Relaxed structures: Pnma PtSi(011) on P42/mnm SnO2(101)

2 cells of PtSi(011) on 3 of SnO2(101), with [100] along [10-1]; the film is strained by +2.7% and +2.2% in the plane and −1.9% along its normal. The learned potential PET-MAD placed the film on the substrate, for up to three pairs of terminations. DFT then relaxed up to 6 Å on each side of the interface, with the rest of the substrate held and the rest of the film rigid, and the same atoms of each slab alone.

The strained slab of Pnma PtSi(011) alone (32 Pt and 32 Si atoms), relaxed in r2SCAN+rVV10:
64
Lattice="0 5.7317 0 -14.2559 0 0 0 0 24" pbc="T T F"
Si -9.235 1.352 6.589
Si -2.108 1.352 6.589
Si -12.799 2.077 6.59
Si -5.671 2.077 6.59
Pt -11.343 0.309 7.521
Pt -4.215 0.309 7.521
Pt -7.78 3.119 7.518
Pt -0.652 3.119 7.518
Pt -14.218 0.325 7.726
Pt -7.09 0.325 7.726
Pt -10.655 3.103 7.726
Pt -3.527 3.103 7.726
Si -12.778 4.169 8.257
Si -5.65 4.169 8.257
Si -9.214 4.991 8.258
Si -2.086 4.991 8.258
Si -10.906 1.374 9.568
Si -3.779 1.374 9.568
Si -7.342 2.053 9.566
Si -0.214 2.053 9.565
Pt -12.984 0.324 10.418
Pt -5.856 0.324 10.418
Pt -9.418 3.104 10.415
Pt -2.291 3.104 10.415
Pt -8.829 0.206 10.556
Pt -1.701 0.206 10.556
Pt -12.393 3.221 10.553
Pt -5.265 3.221 10.553
Si -7.36 4.181 11.415
Si -0.232 4.181 11.415
Si -10.925 4.977 11.415
Si -3.797 4.977 11.415
Si -12.749 1.294 12.557
Si -5.621 1.294 12.557
Si -9.17 2.132 12.552
Si -2.042 2.132 12.552
Pt -7.722 0.333 13.405
Pt -0.594 0.333 13.405
Pt -11.283 3.087 13.4
Pt -4.154 3.087 13.4
Pt -10.676 0.256 13.606
Pt -3.548 0.256 13.606
Pt -14.235 3.167 13.606
Pt -7.107 3.167 13.606
Si -9.21 4.206 14.429
Si -2.083 4.206 14.429
Si -12.773 4.947 14.431
Si -5.645 4.947 14.431
Si -7.377 1.335 15.656
Si -0.249 1.335 15.656
Si -10.941 2.073 15.653
Si -3.813 2.073 15.653
Pt -9.476 0.22 16.314
Pt -2.348 0.22 16.314
Pt -13.04 3.184 16.318
Pt -5.912 3.184 16.318
Pt -12.41 0.264 16.539
Pt -5.282 0.264 16.539
Pt -8.842 3.144 16.534
Pt -1.714 3.144 16.534
Si -10.958 4.157 17.276
Si -3.83 4.157 17.276
Si -7.393 4.982 17.285
Si -0.265 4.982 17.285
